Relaxed structures: amorphous SiO2/HfO2 with an oxide layer of 50% Al and 50% Yb

Each slab has the added oxide between SiO2 below and HfO2 above. Learned potentials melted, quenched and relaxed it. DFT then relaxed only its middle, for up to 12 steps.

A slab (Al4Hf24O108Si24Yb4), relaxed in r2SCAN:
164
Lattice="10.5 0 0 0 10.5 0 0 0 29" pbc="T T F"
O 7.549 8.555 5.395
O 10.416 8.448 5.532
O 9.002 6.321 5.576
O 5.518 10.246 5.739
O 6.22 2.295 5.926
Si 8.935 7.883 5.936
O 3.552 1.296 6.036
O 8.865 1.651 6.12
O 2.268 9.375 6.148
O 2.024 6.709 6.189
O 0.997 1.225 6.265
O 0.493 4.634 6.335
Si 5.123 1.172 6.417
O 8.237 4.099 6.386
Si 1.264 8.144 6.435
Si 6.49 9.203 6.474
Si 7.66 2.62 6.638
Si 9.44 5.14 6.604
Si 2.34 0.419 6.67
Si 10.136 1.412 7.09
Si 1.809 5.321 7.055
O 5.609 8.139 7.329
O 3.163 4.462 7.357
O 8.773 8.165 7.544
O 7.305 10.165 7.522
O 9.89 0.076 7.968
O 0.75 8.021 7.984
O 5.156 1.197 8.054
O 10.246 2.674 8.118
O 9.471 5.821 8.082
O 7.465 2.416 8.242
Si 8.641 9.618 8.246
O 2.434 0.303 8.28
O 1.423 5.681 8.608
Si 4.047 4.688 8.749
O 5.323 3.706 8.755
O 4.529 6.225 8.761
Si 0.167 6.698 8.781
Si 5.025 7.752 8.805
Si 6.013 2.256 8.951
O 3.753 8.69 9.222
Si 2.859 9.966 9.56
Si 10.325 2.587 9.783
O 8.31 9.467 9.815
O 6.228 7.819 9.88
O 3.368 4.508 10.183
O 1.028 3.518 10.272
O 10.263 7.198 10.257
O 0.126 1.107 10.391
O 1.569 9.42 10.352
O 3.498 0.636 10.475
O 6.138 1.72 10.47
O 8.983 3.111 10.503
Si 7.233 8.691 10.768
Si 2.236 4.033 11.197
Si 0.723 10.424 11.304
O 6.334 9.761 11.589
Si 9.832 7.873 11.678
Si 6.021 0.865 11.832
O 8.177 7.78 11.755
O 10.098 9.469 11.943
Si 3.152 1.238 11.951
O 2.865 2.806 12.035
Si 8.831 3.59 12.059
O 9.716 4.941 12.243
O 1.788 5.178 12.237
O 1.772 0.495 12.433
O 7.282 3.977 12.362
O 4.594 0.981 12.63
O 0.106 7.167 12.896
O 7.046 1.109 13.024
Si 0.448 5.58 13.074
O 9.243 2.553 13.22
O 5.828 7.533 13.447
Yb 6.701 5.597 13.646
Yb 6.546 9.638 14.249
Hf 7.389 2.708 14.306
O 5.691 3.95 14.474
O 0.568 5.221 14.653
O 8.22 4.681 14.825
O 3.281 6.799 14.791
Al 4.676 7.798 14.791
O 4.438 9.566 14.782
Yb 10.393 0.407 15.424
O 8.22 10.235 15.402
O 6.12 1.643 15.539
O 1.647 9.755 15.461
O 3.454 1.753 15.586
O 0.706 2.342 15.61
Al 4.783 3.032 15.709
Al 3.243 10.482 15.691
O 6.221 8.049 15.824
O 8.616 2.273 15.898
O 3.281 4.217 15.941
Hf 9.76 3.932 15.97
Hf 2.124 5.918 16.056
Al 2.218 2.839 16.377
Hf 7.398 0.795 16.983
O 0.5 7.179 17.014
O 1.018 4.202 17.184
O 5.562 3.55 17.333
O 2.903 7.146 17.412
O 0.19 10.434 17.443
O 8.79 4.663 17.544
O 3.138 10.207 17.452
O 5.763 10.228 17.597
O 5.389 6.51 17.708
Hf 1.544 8.832 17.707
Hf 6.615 8.308 17.764
Hf 6.841 5.118 17.957
O 8.202 9.506 18.047
O 2.82 2.53 18.128
O 8.318 1.52 18.535
O 7.77 6.829 18.494
Yb 9.827 6.731 18.795
Hf 9.601 0.128 19.084
Hf 4.458 3.337 19.053
Hf 1.286 3.52 19.098
Hf 3.906 6.816 19.103
Hf 4.327 10.189 19.051
O 3.078 4.885 19.253
O 2.913 8.623 19.362
O 0.21 8.68 19.394
O 5.45 8.488 19.491
O 5.144 1.532 19.568
O 0.465 1.708 19.583
O 5.819 4.838 19.614
O 0.375 5.138 19.649
O 4.287 3.342 21.218
O 9.539 3.345 21.208
O 4.288 6.839 21.217
O 9.54 6.838 21.208
O 4.292 10.339 21.216
O 9.543 10.337 21.208
O 1.567 3.334 21.41
O 6.814 3.338 21.413
O 1.567 6.834 21.412
O 6.816 6.837 21.413
O 1.569 10.334 21.407
O 6.817 10.337 21.409
Hf 0.457 1.583 21.692
Hf 5.704 1.586 21.701
Hf 0.453 5.084 21.695
Hf 5.702 5.088 21.703
Hf 0.456 8.583 21.692
Hf 5.705 8.587 21.701
Hf 3.037 3.333 22.802
Hf 8.292 3.337 22.795
Hf 3.039 6.833 22.802
Hf 8.293 6.835 22.797
Hf 3.039 10.333 22.799
Hf 8.293 10.335 22.793
O 1.892 1.582 23.223
O 4.335 1.587 23.173
O 7.147 1.586 23.223
O 9.587 1.589 23.162
O 1.891 5.081 23.225
O 4.332 5.088 23.176
O 7.145 5.087 23.226
O 9.585 5.089 23.169
O 1.892 8.585 23.223
O 4.335 8.586 23.173
O 7.146 8.588 23.224
O 9.587 8.585 23.164

A slab (Al4Hf24O108Si24Yb4), relaxed in r2SCAN:
164
Lattice="10.5 0 0 0 10.5 0 0 0 29" pbc="T T F"
O 6.747 2.186 5.439
O 5.884 4.93 5.353
O 7.482 9.965 5.505
O 4.007 6.961 5.637
O 6.456 7.503 5.651
O 4.28 2.982 5.802
O 2.08 8.963 5.845
O 2.395 1.121 5.921
Si 5.82 3.424 6.008
O 1.711 3.65 6.005
O 1.597 6.34 5.974
Si 5.43 6.338 6.08
Si 7.099 0.85 6.305
Si 2.645 7.499 6.327
Si 7.484 8.54 6.317
Si 2.865 2.581 6.442
O 9.919 5.189 6.424
O 8.898 7.745 6.363
Si 1.023 4.974 6.616
Si 1.762 10.338 6.676
O 0.201 0.15 7.005
O 5.765 0.5 7.205
O 8.332 1.097 7.325
Si 9.241 6.435 7.254
O 6.34 3.605 7.549
O 5.428 6.012 7.695
O 7.943 5.783 7.945
O 2.886 7.628 7.931
O 7.07 8.876 7.865
O 3.097 2.569 8.041
Si 9.657 0.679 8.135
O 2.472 10.2 8.119
O 1.308 4.886 8.218
Si 6.574 5.019 8.332
O 10.321 6.966 8.375
Si 6.027 9.979 8.455
O 10.076 2.051 8.93
Si 3.154 8.936 8.853
O 4.735 9.194 8.983
O 9.262 9.988 9.191
Si 0.5 5.777 9.3
Si 3.263 3.108 9.555
O 6.782 0.094 9.742
O 3.828 4.653 9.755
O 9.992 4.55 9.858
O 6.476 4.934 9.937
Si 0.16 2.989 10.113
O 4.442 2.189 10.249
O 1.777 3.005 10.225
O 2.549 8.802 10.328
Si 8.053 9.684 10.301
O 1.315 6.311 10.546
O 7.416 8.154 10.508
Si 5.008 5.16 10.769
O 7.156 2.709 11.238
O 5.126 6.709 11.169
Si 5.582 2.521 11.398
O 9.948 2.741 11.534
O 0.969 0.086 11.583
Yb 8.398 4.404 11.604
Si 6.455 7.579 11.732
Si 1.964 9.355 11.748
O 8.545 10.137 11.724
O 5.089 4.033 11.943
Si 0.963 6.486 12.143
O 9.896 6.065 12.325
O 5.398 1.313 12.513
O 1.186 8.082 12.485
Yb 9.877 0.845 12.579
O 7.312 6.485 12.591
O 5.88 8.823 12.575
O 3.175 9.767 12.73
Al 4.807 10.096 12.97
O 1.89 5.551 13.053
O 8.588 4.13 13.732
O 7.839 0.786 14.119
Al 6.242 1.488 14.101
Yb 8.824 6.379 14.146
O 10.492 10.498 14.562
O 5.032 0.284 14.661
Al 1.55 5.371 14.747
O 6.408 3.041 14.832
O 0.293 6.671 15.038
Si 7.879 3.642 15.11
O 1.03 3.754 15.286
Hf 8.908 0.285 15.64
Yb 0.737 8.724 15.619
O 2.921 5.69 15.794
Al 3.798 0.452 15.898
O 7.993 5.133 15.864
O 8.738 8.779 15.882
O 2.886 1.903 15.963
O 8.668 2.49 16.037
O 2.664 9.603 16.123
Si 1.671 2.829 16.427
O 10.407 9.929 17.345
O 4.678 0.005 17.403
O 0.558 2.062 17.418
O 7.806 0.364 17.623
O 1.774 7.514 17.598
O 2.183 3.869 17.665
Hf 2.971 5.795 17.669
O 7.074 7.317 17.662
O 4.35 7.376 17.668
O 6.966 3.737 17.797
Hf 8.102 5.542 17.842
Hf 8.537 8.843 17.997
Hf 3.328 9.003 17.957
Hf 8.465 2.362 18.117
O 9.555 6.964 18.14
O 9.513 4.181 18.401
O 4.56 5.303 18.956
Hf 5.803 0.319 19.102
Hf 0.518 0.374 19.13
Hf 0.793 3.506 19.144
O 4.679 1.975 19.174
Hf 5.752 7.304 19.164
Hf 0.599 7.51 19.236
Hf 5.628 3.642 19.277
O 9.785 1.87 19.546
O 1.585 5.58 19.506
O 4.675 9.101 19.504
O 1.933 9.193 19.525
O 7.143 9.02 19.561
O 9.849 9.119 19.582
O 1.874 1.887 19.698
O 7.141 1.993 19.656
O 7.103 5.597 19.651
O 0.729 0.284 21.275
O 5.981 0.282 21.277
O 0.726 3.772 21.285
O 5.976 3.771 21.279
O 0.728 7.27 21.274
O 5.979 7.272 21.272
O 3.254 0.275 21.466
O 8.504 0.278 21.473
O 3.25 3.77 21.479
O 8.501 3.775 21.482
O 3.25 7.268 21.463
O 8.501 7.276 21.47
Hf 2.134 2.022 21.765
Hf 7.386 2.025 21.767
Hf 2.134 5.519 21.764
Hf 7.386 5.524 21.762
Hf 2.138 9.022 21.752
Hf 7.388 9.026 21.76
Hf 4.72 0.271 22.856
Hf 9.973 0.275 22.86
Hf 4.721 3.769 22.862
Hf 9.97 3.774 22.868
Hf 4.719 7.269 22.852
Hf 9.97 7.275 22.857
O 0.762 2.021 23.239
O 6.01 2.023 23.236
O 0.76 5.526 23.236
O 6.01 5.523 23.228
O 0.761 9.026 23.219
O 6.009 9.023 23.224
O 3.57 2.017 23.291
O 8.822 2.024 23.296
O 3.571 5.524 23.288
O 8.82 5.529 23.29
O 3.571 9.019 23.277
O 8.823 9.025 23.288

A slab (Al4Hf24O108Si24Yb4), relaxed in r2SCAN:
164
Lattice="10.5 0 0 0 10.5 0 0 0 29" pbc="T T F"
O 0.84 8.941 5.334
O 9.098 7.178 5.577
O 3.725 9.862 5.598
O 5.346 7.885 5.653
O 8.989 4.465 5.839
O 6.382 10.398 5.788
O 1.665 0.791 5.901
O 8.192 1.866 5.994
O 4.191 5.452 6.03
Si 2.143 9.735 6.038
O 2.261 3.598 6.066
O 6.791 5.821 6.054
Si 9.937 8.491 6.113
Si 5.168 9.394 6.221
O 8.937 9.77 6.203
Si 8.383 5.905 6.323
Si 7.77 0.373 6.502
Si 5.375 6.476 6.452
Si 1.586 2.216 6.663
Si 9.028 3.075 6.691
O 0.037 2.566 6.869
Si 2.922 4.879 6.857
O 1.899 6.135 7.096
O 2.336 8.826 7.4
O 10.449 7.977 7.568
O 5.347 9.317 7.85
O 8.534 5.994 7.949
Si 1.474 7.513 7.876
O 2.355 1.893 8.05
O 5.153 6.781 8.049
O 7.542 0.557 8.098
O 8.458 3.424 8.189
O 3.437 4.273 8.288
Si 5.214 8.133 8.964
Si 2.932 2.97 9.103
Si 8.52 4.809 9.059
O 1.667 7.258 9.444
Si 7.22 10.121 9.434
O 6.688 8.546 9.582
O 1.543 3.347 9.837
O 9.916 4.836 9.914
O 4.03 8.242 10.004
O 6.08 0.528 10.189
O 3.95 2.496 10.242
O 7.362 5.116 10.155
O 8.491 10.013 10.495
Si 2.778 7.35 10.618
Si 0.382 3.859 10.784
O 3.356 5.957 11.114
O 9.924 2.661 11.345
O 5.594 4.013 11.586
Si 4.455 2.904 11.713
Si 6.931 4.936 11.709
Si 6.306 0.798 11.754
O 2.132 8.194 11.853
O 7.58 1.722 11.974
Si 8.304 9.404 12.004
O 1.155 4.428 12.079
O 7.988 7.88 12.224
O 5.046 1.542 12.401
Si 8.767 2.682 12.473
O 6.674 9.892 12.497
O 8.06 4.146 12.552
O 6.243 6.137 12.575
O 3.551 3.418 12.932
O 4.462 7.998 12.941
Yb 4.113 5.635 12.989
Al 6.313 7.934 12.952
O 3.139 10.394 12.972
Si 3.025 8.823 13.068
O 9.252 10.098 13.087
Si 1.131 4.524 13.687
O 9.337 2.078 13.874
O 10.18 5.077 13.99
Yb 3.372 1.456 14.217
O 2.234 5.641 14.18
Si 9.68 0.532 14.359
O 2.288 8.474 14.53
O 1.52 3.149 14.571
O 0.684 0.205 14.719
O 6.56 8.285 14.67
O 4.496 6.377 15.237
O 5.138 0.898 15.38
Al 9.602 5.607 15.488
O 7.877 5.676 15.576
O 8.827 0.283 15.736
Hf 2.666 6.852 15.823
Yb 6.762 10.113 15.785
Al 1.563 9.643 15.868
O 2.698 0.489 16.025
Hf 6.404 6.785 16.014
O 10.438 6.982 16.245
Al 1.1 3.032 16.269
O 10.323 4.293 16.506
O 2.48 8.5 17.051
O 2.559 2.835 17.242
O 7.521 8.002 17.244
Hf 4.23 0.586 17.269
O 2.522 5.591 17.348
O 5.341 9.434 17.367
O 0.317 9.494 17.365
O 0.214 2.076 17.502
O 5.592 5.812 17.602
O 7.362 0.523 17.77
O 5.163 2.267 17.753
Yb 4.213 4.141 17.873
Hf 9.51 7.693 17.866
Hf 9.421 0.463 18.004
O 7.439 3.881 18.048
Hf 9.4 3.828 18.219
O 8.829 5.892 18.611
O 2.85 0.456 18.84
Hf 1.852 9.119 18.999
Hf 6.69 9.26 18.986
O 8.748 9.278 18.981
O 8.762 2.087 19.085
Hf 1.743 2.224 19.113
Hf 6.728 2.173 19.067
Hf 6.838 5.641 19.136
Hf 1.963 5.871 19.285
O 0.434 7.453 19.377
O 2.889 4.011 19.504
O 2.96 7.52 19.485
O 0.417 0.493 19.601
O 0.364 4.004 19.578
O 6.047 7.467 19.643
O 5.717 0.436 19.68
O 5.67 4.018 19.685
O 1.647 2.225 21.277
O 6.895 2.237 21.269
O 1.649 5.731 21.276
O 6.899 5.723 21.269
O 1.645 9.228 21.277
O 6.893 9.224 21.268
O 4.369 2.23 21.464
O 9.621 2.23 21.463
O 4.372 5.728 21.462
O 9.624 5.731 21.468
O 4.368 9.23 21.464
O 9.619 9.23 21.463
Hf 0.238 0.479 21.759
Hf 5.485 0.479 21.752
Hf 0.241 3.979 21.759
Hf 5.492 3.979 21.754
Hf 0.24 7.48 21.761
Hf 5.487 7.479 21.751
Hf 2.906 2.227 22.859
Hf 8.153 2.229 22.853
Hf 2.909 5.727 22.857
Hf 8.153 5.727 22.855
Hf 2.903 9.227 22.86
Hf 8.152 9.227 22.852
O 1.612 0.478 23.231
O 6.862 0.48 23.217
O 1.617 3.981 23.229
O 6.865 3.981 23.23
O 1.615 7.481 23.233
O 6.863 7.476 23.221
O 4.055 0.479 23.284
O 9.302 0.479 23.281
O 4.059 3.978 23.282
O 9.306 3.977 23.283
O 4.057 7.477 23.28
O 9.304 7.48 23.285

A slab (Al4Hf24O108Si24Yb4), relaxed in r2SCAN:
164
Lattice="10.5 0 0 0 10.5 0 0 0 29" pbc="T T F"
O 9.739 0.756 5.282
O 1.187 9.284 5.412
O 9.006 8.667 5.61
O 8.738 3.546 5.709
O 8.251 6.157 5.693
Si 10.173 9.781 5.868
O 3.973 8.956 6.011
O 6.047 0.08 6.127
O 2.245 6.961 6.069
Si 9.345 2.083 6.192
O 5.645 2.652 6.218
O 3.972 4.904 6.218
O 6.487 8.022 6.28
Si 2.411 8.58 6.283
Si 8.047 7.609 6.407
Si 8.325 4.835 6.63
O 3.032 2.526 6.736
Si 5.438 9.182 6.686
Si 4.377 3.445 6.85
Si 6.451 1.424 6.93
O 0.265 2.458 6.859
Si 2.793 5.747 6.997
O 8.058 1.578 7.053
Si 1.647 2.975 7.491
O 1.712 4.614 7.469
O 6.914 4.845 7.477
O 10.213 9.863 7.489
O 9.506 5.06 7.743
O 2.159 9.079 7.819
O 8.411 7.379 8.016
O 3.34 6.514 8.309
O 5.422 9.258 8.329
O 4.755 3.789 8.41
O 0.404 7.352 8.412
Si 0.667 8.96 8.433
O 5.941 1.275 8.463
Si 9.608 6.411 8.641
O 1.731 2.239 8.92
Si 6.05 4.673 8.858
Si 5.494 0.012 9.342
O 5.56 6.087 9.498
Si 3.984 6.37 9.8
O 0.534 9.497 9.907
O 4.115 0.492 10.041
O 6.874 3.901 9.987
O 9.562 6.023 10.209
Si 0.991 2.344 10.343
O 9.872 2.278 10.268
O 6.555 10.073 10.509
O 3.743 7.748 10.642
O 3.493 5.134 10.763
O 1.395 3.706 11.108
O 1.477 1.013 11.199
Si 0.598 10.128 11.365
Si 3.836 0.891 11.6
Si 7.028 3.748 11.592
Si 9.177 1.824 11.691
O 7.609 2.209 11.738
O 9.558 0.207 11.767
O 3.498 2.475 11.776
Si 2.861 3.983 11.755
Si 9.227 6.015 11.811
O 8.231 4.75 12.063
Si 3.803 8.432 12.126
Si 6.239 10.084 12.094
O 3.202 9.942 12.16
O 8.788 7.462 12.268
O 5.27 0.832 12.391
O 5.752 4.14 12.461
O 5.407 8.665 12.514
O 0.824 9.024 12.477
O 9.933 2.508 12.901
O 10.43 5.462 12.878
O 3.377 7.329 13.228
O 7.374 9.865 13.176
O 2.823 4.639 13.256
Yb 9.382 9.076 13.419
Yb 4.839 5.499 13.711
Al 9.991 3.956 13.804
Yb 1.492 6.556 13.947
O 6.757 6.509 14.055
Hf 6.473 8.459 14.58
O 10.466 7.794 14.706
O 8.573 4.022 14.932
O 0.575 3.511 15.141
Al 7.292 5.209 15.18
O 8.161 8.966 15.347
O 5.304 9.932 15.295
O 5.579 4.781 15.581
O 2.362 9.128 15.594
O 9.856 0.763 15.668
O 4.926 7.468 15.92
O 1.636 6.469 16.118
Al 4.008 9.024 16.074
O 7.525 1.452 16.279
O 4.09 1.906 16.272
Hf 9.51 2.537 16.279
Yb 2.449 3.112 16.302
Hf 0.787 8.38 16.35
Al 8.488 10.315 16.489
O 7.572 6.047 16.66
Hf 5.641 0.905 16.886
O 3.415 4.797 17.265
Hf 5.219 5.928 17.322
O 9.905 9.488 17.446
O 4.087 9.81 17.64
O 7.09 9.845 17.594
O 0.793 2.774 17.663
O 10.234 5.401 18.053
Hf 1.971 5.969 18.086
O 8.803 2.751 18.271
O 1.276 7.879 18.365
Hf 8.189 6.003 18.504
O 3.704 7.022 18.549
O 6.365 4.62 18.6
O 5.885 1.738 18.706
O 6.413 7.157 18.658
Hf 10.486 3.788 19.208
O 8.875 7.659 19.318
Hf 3.463 8.916 19.282
Hf 7.066 8.927 19.309
Hf 7.124 3 19.356
Hf 10.367 9.082 19.363
O 1.644 4.822 19.761
O 1.741 9.908 19.84
O 8.671 4.604 19.931
O 5.245 9.629 19.909
O 8.723 10.148 19.891
O 3.494 3.469 21.482
O 6.982 3.466 21.485
O 10.469 3.468 21.479
O 3.504 8.72 21.475
O 6.994 8.718 21.48
O 10.484 8.719 21.477
O 3.489 0.748 21.668
O 6.988 0.748 21.677
O 10.485 0.747 21.67
O 3.492 5.995 21.678
O 6.988 5.997 21.683
O 10.486 5.994 21.677
Hf 1.736 4.888 21.962
Hf 5.239 4.883 21.971
Hf 8.733 4.882 21.968
Hf 1.738 10.137 21.955
Hf 5.24 10.133 21.959
Hf 8.735 10.133 21.961
Hf 3.486 2.219 23.063
Hf 6.984 2.22 23.07
Hf 10.481 2.22 23.062
Hf 3.494 7.473 23.062
Hf 6.992 7.473 23.069
Hf 10.49 7.471 23.063
O 1.728 3.518 23.429
O 5.233 3.516 23.448
O 8.727 3.517 23.446
O 1.745 8.771 23.426
O 5.244 8.77 23.438
O 8.74 8.769 23.44
O 1.735 1.079 23.48
O 5.231 1.073 23.486
O 8.736 1.073 23.488
O 1.74 6.332 23.486
O 5.239 6.328 23.494
O 8.743 6.326 23.492

A slab (Al4Hf24O108Si24Yb4), relaxed in r2SCAN:
164
Lattice="10.5 0 0 0 10.5 0 0 0 29" pbc="T T F"
O 8.508 2.124 5.435
O 8 7.351 5.446
O 0.157 7.94 5.402
O 2.84 7.321 5.485
O 0.565 1.267 5.589
O 5.411 6.386 5.65
O 2.162 9.77 5.599
O 5.884 2.443 5.674
O 3.276 1.653 5.806
O 7.429 4.682 5.803
O 9.048 9.944 5.801
Si 1.643 8.293 5.982
Si 9.534 1 6.068
Si 7.337 3.072 6.108
Si 6.974 6.236 6.121
Si 9.2 8.319 6.052
Si 1.981 0.748 6.215
Si 3.934 6.487 6.344
Si 4.66 1.943 6.624
O 3.195 5.057 6.569
O 4.979 0.571 7.44
O 1.437 8.235 7.579
O 9.583 1.3 7.671
O 7.467 2.858 7.716
O 4.41 3.12 7.713
O 7.012 6.582 7.723
O 9.196 7.953 7.655
O 4.149 7.168 7.786
O 1.915 0.639 7.86
Si 3.121 4.091 7.857
O 1.792 3.168 7.989
O 7.395 0.229 8.286
Si 8.22 1.629 8.474
Si 5.835 0.018 8.693
Si 8.152 7.243 8.683
O 5.482 8.955 8.812
Si 1.863 1.843 8.952
Si 4.343 7.912 9.202
Si 1.473 8.322 9.173
O 3.509 4.756 9.278
O 8.805 5.991 9.508
O 2.987 8.734 9.599
O 1.17 6.827 9.741
O 7.681 8.27 9.807
O 0.451 9.336 9.934
O 8.248 2.086 10.031
O 5.927 3.42 9.954
O 5.543 0.699 10.1
O 3.355 2.359 10.083
Si 4.401 3.789 10.249
O 1.176 1.477 10.332
O 4.645 6.93 10.459
Si 7.183 2.971 10.925
Si 8.816 5.626 11.101
Si 1.034 6.512 11.335
Si 2.448 1.7 11.4
O 7.972 4.297 11.413
Si 7.735 8.373 11.436
O 10.376 5.401 11.539
Si 0.036 9.318 11.532
O 4.462 4.563 11.668
O 8.954 9.423 11.732
Si 4.105 6.183 11.83
O 2.47 6.139 11.923
O 8.161 6.866 11.923
O 3.258 0.426 12.006
O 0.575 7.877 12.089
O 6.44 8.979 12.096
Yb 5.531 0.296 12.159
O 6.572 2.267 12.262
O 2.245 2.857 12.421
O 0.754 10.416 12.462
O 4.692 6.849 13.137
Al 2.223 10.134 13.322
O 9.831 2.624 14.001
O 3.024 8.837 14.086
O 5.267 0.893 14.311
Yb 1.369 2.505 14.256
Yb 5.967 2.837 14.423
O 2.248 0.685 14.717
O 3.474 5.159 14.695
Hf 3.634 7.086 14.853
Si 9.291 3.443 15.238
O 9.778 4.999 15.201
O 7.704 3.257 15.554
Yb 3.994 10.36 15.652
O 4.89 8.248 15.899
O 1.923 3.441 15.992
O 1.594 7.069 16.033
O 4.811 3.271 16.12
Al 3.447 4.403 16.248
Al 0.288 5.855 16.288
O 9.863 2.725 16.68
O 3.815 6.013 17.261
O 3.856 1.038 17.476
O 9.997 6.935 17.505
O 0.525 4.725 17.642
O 6.685 1.567 17.662
Al 1.353 3.13 17.658
O 6.909 6.844 17.702
O 3.205 9.037 17.695
Hf 8.219 2.87 17.848
Hf 1.368 8.194 17.785
O 6.801 9.321 17.807
O 10.219 9.43 17.787
O 6.645 4.104 17.937
Hf 5.163 7.925 17.866
Hf 5.009 2.739 18.108
O 3.119 3.682 18.069
Hf 8.463 8.122 18.206
O 1.147 1.627 18.599
Hf 3.432 0.078 19.174
Hf 6.779 0.258 19.232
O 8.64 1.403 19.18
Hf 3.282 5.381 19.231
O 1.628 6.817 19.163
Hf 10.358 0.307 19.274
Hf 6.754 5.551 19.284
Hf 10.359 5.582 19.327
O 8.716 4.171 19.481
O 4.996 6.652 19.453
O 8.562 6.735 19.633
O 5.013 9.346 19.6
O 5.053 1.369 19.653
O 1.569 9.591 19.672
O 4.993 4.156 19.754
O 8.52 9.446 19.759
O 1.493 4.329 19.854
O 3.311 0.104 21.375
O 6.809 0.111 21.372
O 10.306 0.107 21.373
O 3.31 5.355 21.376
O 6.808 5.362 21.374
O 10.309 5.356 21.372
O 3.308 2.826 21.568
O 6.808 2.834 21.566
O 10.309 2.829 21.568
O 3.308 8.076 21.57
O 6.808 8.084 21.573
O 10.309 8.079 21.563
Hf 1.56 3.943 21.858
Hf 5.058 3.947 21.857
Hf 8.559 3.948 21.855
Hf 1.559 9.193 21.855
Hf 5.057 9.196 21.86
Hf 8.559 9.198 21.856
Hf 3.308 1.357 22.96
Hf 6.808 1.361 22.956
Hf 10.307 1.358 22.958
Hf 3.308 6.607 22.961
Hf 6.808 6.61 22.961
Hf 10.308 6.609 22.955
O 1.557 0.063 23.326
O 5.059 0.065 23.333
O 8.559 0.065 23.331
O 1.558 5.313 23.329
O 5.059 5.315 23.332
O 8.559 5.315 23.329
O 1.558 2.505 23.387
O 5.057 2.506 23.384
O 8.557 2.508 23.381
O 1.555 7.756 23.384
O 5.056 7.756 23.388
O 8.561 7.758 23.383

A slab (Al4Hf24O108Si24Yb4), relaxed in r2SCAN:
164
Lattice="10.5 0 0 0 10.5 0 0 0 29" pbc="T T F"
O 2.934 7.616 5.151
O 2.021 5.082 5.304
O 2.283 10.496 5.519
O 10.009 3.853 5.67
O 4.697 5.555 5.709
Si 3.159 6.142 5.835
O 1.854 2.555 5.924
O 7.084 4.106 5.925
Si 2.674 8.983 6.033
Si 1.091 3.98 6.103
O 6.705 0.15 6.283
Si 2.622 1.268 6.503
O 4.266 1.364 6.49
Si 8.585 3.684 6.516
O 9.384 10.019 6.479
Si 6.032 5.204 6.599
O 4.204 9.258 6.61
Si 5.177 0.056 6.889
O 8.49 2.088 6.86
O 6.965 6.523 6.852
O 1.292 8.655 6.864
Si 8.154 0.487 7.011
O 9.471 7.399 7.083
Si 10.236 8.835 7.275
O 2.877 6.383 7.422
O 1.141 4.42 7.669
O 8.774 4.814 7.696
Si 8.352 6.4 7.715
O 2.164 1.002 8.062
O 5.543 4.683 8.072
Si 2.068 5.465 8.485
O 5.476 10.496 8.452
O 8.065 0.122 8.589
O 10.206 9.215 8.856
O 4.791 2.386 9.194
O 3.157 4.492 9.215
Si 4.701 4.013 9.28
O 8.012 6.727 9.252
Si 2.276 0.275 9.549
O 1.503 6.519 9.596
O 1.928 9.199 9.622
Si 5.22 0.934 9.724
Si 9.017 9.974 9.738
O 3.818 0.113 10.207
O 5.798 8.039 10.376
O 1.523 1.273 10.541
Si 7.335 7.566 10.547
O 5.394 4.409 10.647
Si 1.721 7.861 10.559
O 8.241 8.914 10.631
O 9.568 0.649 10.693
O 6.227 0.608 10.895
Al 4.569 9.018 11.079
O 3.126 7.99 11.432
Si 0.221 1.425 11.526
Yb 8.801 4.871 11.512
O 0.444 7.851 11.552
O 7.633 6.535 11.721
O 10.421 2.979 11.861
O 7.372 3.569 12.07
Si 5.771 3.722 12.094
O 4.996 2.347 12.43
Al 5.765 0.765 12.633
O 4.748 9.752 12.668
O 0.607 0.586 12.882
O 10.194 5.656 12.919
O 5.168 4.871 13.071
Si 0.141 7.263 13.107
Yb 3.261 8.434 13.746
Yb 0.654 3.854 13.812
O 1.571 7.264 13.815
O 6.907 0.917 13.926
O 9.559 8.163 13.911
O 2.632 4.514 14.111
Si 4.187 4.872 14.305
Si 1.056 0.503 14.441
O 4.089 6.568 14.655
O 9.475 2.681 14.828
O 7.026 4.029 14.83
O 2.164 9.877 14.823
O 1.48 2.005 14.945
Hf 7.541 2.24 15.178
O 10.418 0.117 15.583
Al 9.189 8.01 15.618
O 8.854 6.27 15.699
O 4.613 8.785 15.711
O 4.545 4.274 15.764
Al 7.366 5.329 15.876
O 6.377 6.739 15.904
O 0.634 4.342 15.969
Si 4.877 7.164 15.982
Hf 0.072 2.243 16.492
Yb 2.665 4.922 16.534
O 0.221 7.737 16.518
O 6.29 1.72 16.794
O 3.834 0.886 16.882
O 8.292 8.88 17.019
Hf 1.051 9.451 17.014
Si 4.209 9.838 16.993
O 8.706 1.635 17.093
Hf 10.003 5.558 17.192
O 3.997 6.606 17.243
O 8.146 4.521 17.291
O 2.882 9.075 17.51
Hf 7.343 0.125 17.714
O 0.81 0.834 17.863
O 5.548 9.724 17.926
O 2.957 3.472 18.036
Hf 4.673 2.331 18.05
O 1.358 5.833 18.094
O 10.323 3.587 18.238
O 6.297 6.861 18.61
Hf 8.19 3.09 18.744
O 9.571 6.805 18.787
O 6.004 3.668 18.958
Hf 7.888 7.765 19.01
O 0.645 9.027 19.094
O 7.139 1.363 19.231
Hf 4.462 6.795 19.234
Hf 1.471 3.941 19.518
Hf 1.002 7.016 19.729
O 7.702 9.594 19.674
Hf 0.736 0.488 19.842
O 4.614 1.482 19.898
O 2.916 5.509 19.869
O 9.634 1.801 19.976
O 3.434 8.256 19.986
O 1.993 2.014 20.066
O 8.118 4.453 20.222
O 0.216 5.334 20.436
Hf 6.213 0.286 20.85
O 5.216 5.899 20.936
Hf 6.215 4.015 20.958
O 7.794 7.215 21.111
O 5.683 8.667 21.457
O 2.156 10.475 21.456
O 6.976 2.273 21.576
O 1.791 3.831 21.581
O 2.01 7.091 21.596
O 10.167 10.45 21.58
Hf 3.367 1.839 21.718
Hf 9.006 5.519 21.836
O 10.053 7.309 21.834
Hf 8.973 1.696 21.87
O 4.415 3.657 21.871
Hf 3.31 5.452 21.895
Hf 3.598 8.875 21.905
O 4.594 0.299 22.143
O 9.662 3.615 22.075
O 7.666 0.112 22.239
Hf 8.669 8.818 22.241
O 7.097 5.031 22.615
Hf 6.224 6.895 22.694
O 4.228 7.042 22.956
Hf 0.974 0.048 23.169
Hf 0.798 3.663 23.275
Hf 0.913 7.201 23.295
O 2.186 1.88 23.381
O 2.267 8.927 23.535
O 10.182 1.698 23.563
O 2.179 5.306 23.604
O 10.203 5.489 23.616
O 7.499 8.022 23.646
O 10.24 8.959 23.72
